Relaxed crystal structures

Zr2PH2 (P-3m1), relaxed in r2SCAN:
{"group": "P-3m1", "cell": {"a": 3.603, "c": 5.787}, "sites": [["Zr", "2d", "1/3", "2/3", 0.2623], ["P", "1a", 0, 0, 0], ["H", "2d", "1/3", "2/3", 0.6175]]}

LiBe2P2 (P-3m1), relaxed in r2SCAN:
{"group": "P-3m1", "cell": {"a": 3.503, "c": 6.571}, "sites": [["Li", "1a", 0, 0, 0], ["P", "2d", "1/3", "2/3", 0.272], ["Be", "2d", "1/3", "2/3", 0.5963]]}

NaBe2P2 (P-3m1), relaxed in r2SCAN:
{"group": "P-3m1", "cell": {"a": 3.555, "c": 7.149}, "sites": [["Na", "1a", 0, 0, 0], ["P", "2d", "1/3", "2/3", 0.292], ["Be", "2d", "1/3", "2/3", 0.5902]]}

Ti2PH2 (P-3m1), relaxed in r2SCAN:
{"group": "P-3m1", "cell": {"a": 3.382, "c": 5.342}, "sites": [["Ti", "2d", "1/3", "2/3", 0.2667], ["P", "1a", 0, 0, 0], ["H", "2d", "1/3", "2/3", 0.618]]}

ScBe2P2 (P-3m1), relaxed in PBE:
{"group": "P-3m1", "cell": {"a": 3.662, "c": 6.077}, "sites": [["Sc", "1a", 0, 0, 0], ["P", "2d", "1/3", "2/3", 0.2729], ["Be", "2d", "1/3", "2/3", 0.6409]]}

ZrBe2P2 (P-3m1), relaxed in r2SCAN:
{"group": "P-3m1", "cell": {"a": 3.663, "c": 6.06}, "sites": [["Zr", "1a", 0, 0, 0], ["P", "2d", "1/3", "2/3", 0.2789], ["Be", "2d", "1/3", "2/3", 0.65]]}

Sc2PH2 (P-3m1), relaxed in r2SCAN:
{"group": "P-3m1", "cell": {"a": 3.607, "c": 5.818}, "sites": [["P", "1a", 0, 0, 0], ["Sc", "2d", "1/3", "2/3", 0.2649], ["H", "2d", "1/3", "2/3", 0.6156]]}

Nb2PH2 (P-3m1), relaxed in r2SCAN:
{"group": "P-3m1", "cell": {"a": 3.487, "c": 5.426}, "sites": [["P", "1a", 0, 0, 0], ["Nb", "2d", "1/3", "2/3", 0.2539], ["H", "2d", "1/3", "2/3", 0.6109]]}

NbP (Fm-3m), relaxed in r2SCAN:
{"group": "Fm-3m", "cell": {"a": 5.066}, "sites": [["Nb", "4a", 0, 0, 0], ["P", "4b", 0.5, 0.5, 0.5]]}
